Relaxed structures: P-4m2 HgCdTe2(001) [zincblende (100)] on C2/c Y2GeO5(10-1)

4 cells of HgCdTe2(001) on 1 of Y2GeO5(10-1), with [1-10] along [010]; the film is strained by +4.4% and −1.2% in the plane and −2.2% along its normal. The learned potential PET-MAD placed the film on the substrate, for up to three pairs of terminations. DFT then relaxed up to 6 Å on each side of the interface, with the rest of the substrate held and the rest of the film rigid, and the same atoms of each slab alone.

The interface (16 Cd, 16 Ge, 16 Hg, 80 O, 32 Te and 32 Y atoms), relaxed in r2SCAN+rVV10:
192
Lattice="6.8037 0 0 0 12.8791 0 0 0 60.48" pbc="T T F"
O 2.932 2.846 7.943
O 0.496 9.282 7.915
O 1.792 0.033 8.087
O 1.625 6.472 8.091
Y 1.597 4.401 8.683
Y 1.815 10.84 8.679
Ge 2.561 1.393 8.824
Ge 0.846 7.834 8.811
O 6.31 4.007 8.974
O 3.904 10.444 8.975
O 3.957 0.903 9.8
Y 5.953 1.99 9.782
O 6.247 7.343 9.779
Y 4.247 8.424 9.784
O 1.402 2.131 9.997
O 1.993 8.574 9.997
O 3.882 6.21 10.382
O 6.325 12.652 10.38
Y 5.905 5.278 10.745
Y 4.305 11.715 10.75
O 1.364 4.984 10.875
O 2.041 11.423 10.873
O 6.061 3.072 11.616
Ge 2.774 5.736 11.644
O 4.143 9.51 11.617
Ge 0.631 12.177 11.64
Y 1.656 2.794 12.151
Y 1.745 9.236 12.15
O 3.406 4.281 12.37
O 6.797 10.722 12.364
O 1.04 0.608 12.683
O 2.367 7.05 12.683
O 5.775 5.589 13.04
O 4.434 12.028 13.042
O 3.413 1.901 13.387
O 6.792 8.34 13.387
Y 5.154 3.386 13.595
Y 5.051 9.826 13.595
Ge 4.049 0.446 14.129
O 0.671 3.065 14.08
Ge 6.157 6.886 14.129
O 2.731 9.505 14.08
Y 0.891 0.911 14.899
Y 2.511 7.351 14.899
O 5.436 1.171 14.96
O 4.769 7.611 14.96
O 0.49 6.391 15.361
O 2.912 12.831 15.361
O 2.912 5.19 15.469
O 0.49 11.629 15.469
O 5.436 3.97 15.871
Y 0.891 4.23 15.931
O 4.769 10.41 15.871
Y 2.511 10.67 15.931
Ge 4.049 4.696 16.702
Ge 6.157 11.135 16.702
O 0.671 2.077 16.751
O 2.731 8.516 16.751
Y 5.154 1.756 17.235
Y 5.051 8.195 17.235
O 3.413 3.241 17.444
O 6.792 9.681 17.444
O 4.457 6.013 17.753
O 5.749 12.452 17.753
O 1.055 4.54 18.18
O 2.347 10.98 18.18
O 3.39 0.872 18.489
O 0.011 7.312 18.489
Y 1.649 2.358 18.698
Y 1.752 8.797 18.698
O 6.133 2.037 19.182
Ge 0.647 5.857 19.23
O 4.072 8.476 19.182
Ge 2.755 12.297 19.23
Y 4.293 6.323 20.001
Y 5.913 12.762 20.001
O 1.368 0.143 20.062
O 2.034 6.583 20.062
O 6.314 5.363 20.463
O 3.892 11.803 20.463
O 3.892 4.162 20.571
O 6.314 10.601 20.571
O 1.368 2.942 20.973
Y 5.913 3.202 21.034
O 2.034 9.382 20.973
Y 4.293 9.641 21.034
Ge 2.755 3.667 21.804
Ge 0.647 10.107 21.804
O 6.133 1.048 21.853
O 4.072 7.488 21.853
Y 1.649 0.727 22.337
Y 1.752 7.167 22.337
O 3.418 2.208 22.517
O 6.798 8.644 22.515
O 1.042 11.427 22.847
O 2.355 4.98 22.86
O 5.827 3.491 23.269
O 4.421 9.945 23.266
O 0.057 6.279 23.625
O 3.325 12.71 23.681
Y 5.169 1.32 23.797
Y 5.049 7.772 23.783
O 0.742 1.08 24.308
Ge 6.195 4.81 24.307
O 2.645 7.497 24.335
Ge 4.03 11.241 24.338
O 4.742 5.596 24.965
O 5.468 12.045 25.003
Y 2.456 5.318 25.125
Y 0.984 11.775 25.115
O 0.455 9.69 25.647
O 2.964 10.721 25.63
O 2.931 3.226 25.653
O 0.411 4.398 25.682
O 5.521 1.963 26.003
O 4.714 8.323 26.009
Y 1.015 2.069 26.215
Y 2.373 8.501 26.214
Ge 4.139 2.712 26.837
Ge 6.059 9.168 26.829
O 0.505 0.052 26.924
O 2.97 6.442 26.98
Y 5.186 6.174 27.091
Y 5.216 12.623 27.177
O 0.12 7.693 27.331
O 3.366 1.235 27.394
O 5.397 10.493 27.726
O 4.683 4.086 27.756
Hg 2.863 5.294 29.197
Te 1.064 3.366 29.669
Te 1.263 9.844 29.812
Hg 3.162 11.671 29.886
Te 4.795 7.004 30.129
Te 5.065 0.613 30.244
Cd 2.883 2.121 31.476
Cd 6.372 5.062 31.454
Cd 6.546 11.484 31.621
Cd 2.862 8.403 31.67
Te 4.694 3.533 33.148
Te 1.386 0.341 33.153
Te 1.251 6.659 33.157
Te 4.722 9.964 33.17
Hg 6.437 1.924 34.76
Hg 3.035 5.144 34.76
Hg 6.437 8.364 34.76
Hg 3.035 11.584 34.76
Te 4.736 0.315 36.368
Te 1.334 3.534 36.368
Te 4.736 6.754 36.368
Te 1.334 9.974 36.368
Cd 3.035 1.924 37.963
Cd 6.437 5.144 37.963
Cd 3.035 8.364 37.963
Cd 6.437 11.584 37.963
Te 1.334 0.315 39.559
Te 4.736 3.534 39.559
Te 1.334 6.754 39.559
Te 4.736 9.974 39.559
Hg 6.437 1.924 41.167
Hg 3.035 5.144 41.167
Hg 6.437 8.364 41.167
Hg 3.035 11.584 41.167
Te 4.736 0.315 42.776
Te 1.334 3.534 42.776
Te 4.736 6.754 42.776
Te 1.334 9.974 42.776
Cd 3.035 1.924 44.371
Cd 6.437 5.144 44.371
Cd 3.035 8.364 44.371
Cd 6.437 11.584 44.371
Te 1.334 0.315 45.967
Te 4.736 3.534 45.967
Te 1.334 6.754 45.967
Te 4.736 9.974 45.967
Hg 6.437 1.924 47.575
Hg 3.035 5.144 47.575
Hg 6.437 8.364 47.575
Hg 3.035 11.584 47.575
Te 4.743 0.325 49.188
Te 1.337 3.515 49.187
Te 4.743 6.765 49.188
Te 1.337 9.954 49.187
Cd 3.039 1.92 50.802
Cd 6.445 5.144 50.769
Cd 3.039 8.359 50.802
Cd 6.445 11.583 50.769
Te 4.542 3.751 52.448
Te 4.542 10.191 52.448
Te 1.537 0.092 52.457
Te 1.537 6.532 52.457
Hg 6.437 1.92 52.553
Hg 6.437 8.36 52.553

The strained slab of P-4m2 HgCdTe2(001) [zincblende (100)] alone (16 Cd, 16 Hg and 32 Te atoms), relaxed in r2SCAN+rVV10:
64
Lattice="6.8037 0 0 0 12.8791 0 0 0 35.84" pbc="T T F"
Hg 3.023 5.129 6.531
Hg 3.022 11.569 6.532
Te 4.92 0.518 6.641
Te 1.121 3.304 6.636
Te 4.921 6.959 6.641
Te 1.12 9.743 6.636
Cd 3.016 1.908 8.319
Cd 6.418 5.127 8.291
Cd 3.016 8.348 8.319
Cd 6.418 11.566 8.292
Te 1.322 0.279 9.903
Te 4.72 3.525 9.903
Te 1.322 6.719 9.903
Te 4.721 9.963 9.904
Hg 6.424 1.9 11.516
Hg 3.022 5.12 11.516
Hg 6.424 8.34 11.516
Hg 3.022 11.559 11.516
Te 4.723 0.29 13.125
Te 1.321 3.51 13.125
Te 4.723 6.73 13.125
Te 1.321 9.95 13.125
Cd 3.022 1.9 14.72
Cd 6.424 5.12 14.72
Cd 3.022 8.34 14.72
Cd 6.424 11.559 14.72
Te 1.321 0.29 16.315
Te 4.723 3.51 16.315
Te 1.321 6.73 16.315
Te 4.723 9.95 16.315
Hg 6.424 1.9 17.924
Hg 3.022 5.12 17.924
Hg 6.424 8.34 17.924
Hg 3.022 11.559 17.924
Te 4.723 0.29 19.532
Te 1.321 3.51 19.532
Te 4.723 6.73 19.532
Te 1.321 9.95 19.532
Cd 3.022 1.9 21.128
Cd 6.424 5.12 21.128
Cd 3.022 8.34 21.128
Cd 6.424 11.559 21.128
Te 1.321 0.29 22.723
Te 4.723 3.51 22.723
Te 1.321 6.73 22.723
Te 4.723 9.95 22.723
Hg 6.424 1.9 24.331
Hg 3.022 5.12 24.331
Hg 6.424 8.34 24.331
Hg 3.022 11.559 24.331
Te 4.73 0.301 25.944
Te 1.324 3.49 25.943
Te 4.73 6.741 25.944
Te 1.324 9.93 25.943
Cd 6.433 5.12 27.525
Cd 6.433 11.559 27.525
Cd 3.026 1.895 27.558
Cd 3.026 8.335 27.558
Te 1.524 0.068 29.213
Te 4.529 3.727 29.204
Te 1.524 6.508 29.213
Te 4.529 10.166 29.204
Hg 6.424 1.896 29.309
Hg 6.424 8.335 29.309
